Relaxed structures: Pm-3m HoMg(110) on P213 CoSi(110)

4 cells of HoMg(110) on 3 of CoSi(110), with [001] along [1-11]; the film is strained by +0.7% and +0.7% in the plane and −0.2% along its normal. The learned potential PET-MAD placed the film on the substrate, for up to three pairs of terminations. DFT then relaxed up to 6 Å on each side of the interface, with the rest of the substrate held and the rest of the film rigid, and the same atoms of each slab alone.

The strained slab of Pm-3m HoMg(110) alone (20 Ho and 20 Mg atoms), relaxed in r2SCAN+rVV10:
40
Lattice="4.3759 6.1884 0 -8.7518 6.1884 0 0 0 24" pbc="T T F"
Mg 1.398 3.003 6.535
Mg -2.978 6.098 6.535
Mg 3.586 6.098 6.535
Mg -0.79 9.192 6.535
Ho -1.884 3.003 6.882
Ho -6.26 6.097 6.882
Ho 0.304 6.097 6.882
Ho -4.072 9.191 6.882
Ho 0.303 1.456 9.224
Ho -4.073 4.551 9.224
Ho 2.491 4.551 9.224
Ho -1.885 7.645 9.224
Mg -0.791 4.551 9.433
Mg -5.167 7.645 9.433
Mg 1.397 7.645 9.433
Mg -2.979 10.739 9.433
Ho -1.888 3.006 12.002
Mg 1.394 3.006 12.002
Ho -6.264 6.1 12.002
Mg -2.982 6.1 12.002
Ho 0.3 6.1 12.002
Mg 3.582 6.1 12.002
Ho -4.076 9.194 12.002
Mg -0.794 9.194 12.002
Mg -0.788 4.55 14.634
Mg -5.164 7.644 14.634
Mg 1.4 7.644 14.634
Mg -2.976 10.738 14.634
Ho 0.303 1.454 14.726
Ho -4.073 4.549 14.726
Ho 2.491 4.549 14.726
Ho -1.885 7.643 14.726
Ho -1.878 2.999 17.237
Ho -6.254 6.093 17.237
Ho 0.31 6.093 17.237
Ho -4.066 9.187 17.237
Mg 1.408 3 17.401
Mg -2.968 6.094 17.401
Mg 3.595 6.094 17.401
Mg -0.781 9.188 17.401
